Relaxed structures from a DFT study of cyclo[C(CC)CHCHC(CH)CHCH] adsorbed on Ru(0001)

They can include metastable forms and reference structures, such as a clean host or a free molecule. Learned potentials proposed many of the starting structures, and made any amorphous part.

A slab (C9H5Ru64), relaxed in rev-vdW-DF2 with the first 32 atoms held:
78
Lattice="10.8425 0 0 -5.4212 9.3898 0 0 0 22.5" pbc="T T F"
Ru 0 1.565 6
Ru 2.711 1.565 6
Ru 5.421 1.565 6
Ru 8.132 1.565 6
Ru -1.355 3.912 6
Ru 1.355 3.912 6
Ru 4.066 3.912 6
Ru 6.777 3.912 6
Ru -2.711 6.26 6
Ru 0 6.26 6
Ru 2.711 6.26 6
Ru 5.421 6.26 6
Ru -4.066 8.607 6
Ru -1.355 8.607 6
Ru 1.355 8.607 6
Ru 4.066 8.607 6
Ru 1.355 0.783 8.138
Ru 4.066 0.783 8.138
Ru 6.777 0.783 8.138
Ru 9.487 0.783 8.138
Ru 0 3.13 8.138
Ru 2.711 3.13 8.138
Ru 5.421 3.13 8.138
Ru 8.132 3.13 8.138
Ru -1.355 5.477 8.138
Ru 1.355 5.477 8.138
Ru 4.066 5.477 8.138
Ru 6.777 5.477 8.138
Ru -2.711 7.825 8.138
Ru 0 7.825 8.138
Ru 2.711 7.825 8.138
Ru 5.421 7.825 8.138
Ru 8.146 1.558 10.249
Ru -1.337 3.917 10.241
Ru 6.778 3.914 10.247
Ru -4.057 8.61 10.234
Ru 0.004 1.558 10.272
Ru 2.717 1.564 10.278
Ru 5.417 1.581 10.281
Ru 1.362 3.909 10.278
Ru 4.066 3.911 10.265
Ru -2.719 6.265 10.264
Ru 0.018 6.269 10.274
Ru 2.715 6.263 10.268
Ru 5.437 6.257 10.281
Ru -1.347 8.596 10.28
Ru 1.365 8.603 10.255
Ru 4.082 8.602 10.277
Ru 1.368 0.768 12.313
Ru 4.016 0.762 12.328
Ru 2.715 3.111 12.33
Ru 8.188 3.142 12.302
Ru 0.003 3.164 12.307
Ru 1.327 5.443 12.327
Ru -1.321 5.493 12.308
Ru 4.031 5.467 12.335
Ru -2.752 7.807 12.327
Ru -0.025 7.797 12.321
Ru 6.728 0.752 12.386
Ru 5.334 3.075 12.441
Ru 6.797 5.499 12.429
Ru 5.443 7.737 12.407
Ru 9.537 0.846 12.451
Ru 2.682 7.802 12.497
C 6.848 3.974 13.703
C 6.681 2.654 14.02
C 4.196 7.206 13.961
C 7.369 1.445 14.423
C 8.841 1.467 14.533
H 4.134 6.251 14.535
C 3.452 8.367 14.452
C 6.675 0.189 14.554
C 9.572 0.255 14.565
C 2.015 8.328 14.594
H 5.641 0.187 14.903
H 9.298 2.39 14.898
H 10.593 0.233 14.952
H 1.53 7.435 14.996

A slab (C9H5Ru64), relaxed in rev-vdW-DF2 with the first 32 atoms held:
78
Lattice="10.8425 0 0 -5.4212 9.3898 0 0 0 22.5" pbc="T T F"
Ru 0 1.565 6
Ru 2.711 1.565 6
Ru 5.421 1.565 6
Ru 8.132 1.565 6
Ru -1.355 3.912 6
Ru 1.355 3.912 6
Ru 4.066 3.912 6
Ru 6.777 3.912 6
Ru -2.711 6.26 6
Ru 0 6.26 6
Ru 2.711 6.26 6
Ru 5.421 6.26 6
Ru -4.066 8.607 6
Ru -1.355 8.607 6
Ru 1.355 8.607 6
Ru 4.066 8.607 6
Ru 1.355 0.783 8.138
Ru 4.066 0.783 8.138
Ru 6.777 0.783 8.138
Ru 9.487 0.783 8.138
Ru 0 3.13 8.138
Ru 2.711 3.13 8.138
Ru 5.421 3.13 8.138
Ru 8.132 3.13 8.138
Ru -1.355 5.477 8.138
Ru 1.355 5.477 8.138
Ru 4.066 5.477 8.138
Ru 6.777 5.477 8.138
Ru -2.711 7.825 8.138
Ru 0 7.825 8.138
Ru 2.711 7.825 8.138
Ru 5.421 7.825 8.138
Ru 0 1.569 10.25
Ru 8.132 1.592 10.245
Ru -2.708 6.231 10.248
Ru -4.061 8.582 10.245
Ru -1.345 8.601 10.241
Ru 2.75 1.581 10.258
Ru 5.436 1.561 10.276
Ru -1.345 3.897 10.294
Ru 1.368 3.913 10.266
Ru 4.077 3.919 10.285
Ru 6.777 3.912 10.269
Ru 0.009 6.27 10.285
Ru 2.712 6.26 10.274
Ru 5.436 6.271 10.276
Ru 1.349 8.613 10.307
Ru 4.068 8.585 10.259
Ru 1.403 0.798 12.299
Ru 9.481 0.755 12.343
Ru 5.39 3.127 12.33
Ru 2.754 3.188 12.33
Ru -1.353 5.451 12.33
Ru 1.342 5.496 12.333
Ru 4.076 5.494 12.328
Ru 6.804 5.473 12.328
Ru -2.742 7.76 12.34
Ru 2.677 7.759 12.331
Ru 6.792 0.798 12.365
Ru 4.083 0.858 12.399
Ru 0.014 3.113 12.385
Ru 8.134 3.207 12.427
Ru 5.423 7.856 12.424
Ru 0.012 7.826 12.468
C -1.397 8.592 13.735
C 8.333 1.762 13.869
C -2.582 9.238 13.96
C 1.529 0.309 14.405
H 7.44 1.246 14.351
C 9.65 1.342 14.379
C 1.262 1.733 14.45
C -0.074 2.304 14.467
C -5.027 8.745 14.516
C 4.486 9.309 14.53
H 2.105 2.392 14.696
H 3.659 8.665 14.848
H -0.237 3.218 15.049
H 5.992 7.804 15.047
